Relaxed surfaces of Ba3HgIn (Cmcm)

Miller indices refer to the conventional cell with roughly a = 6.1 Å, b = 23.5 Å, c = 6.1 Å. A slab's termination, or an adsorbate's site, needn't be the most stable one. Unless it was free, the lattice is the bulk crystal's, which may come from another functional.

A (010) slab (6 Ba, 2 Hg and 2 In atoms), relaxed in r2SCAN+rVV10:
10
Lattice="5.991 0 0 0 5.9943 0 0 0 23.8534" pbc="T T F"
Ba 4.493 0 7.935
Ba 1.498 2.997 7.934
Hg 4.493 2.997 9.735
In 1.498 0 9.792
Ba 4.493 0 11.928
Ba 1.498 2.997 11.926
Hg 1.498 0 14.118
In 4.493 2.997 14.061
Ba 4.493 0 15.919
Ba 1.498 2.997 15.918
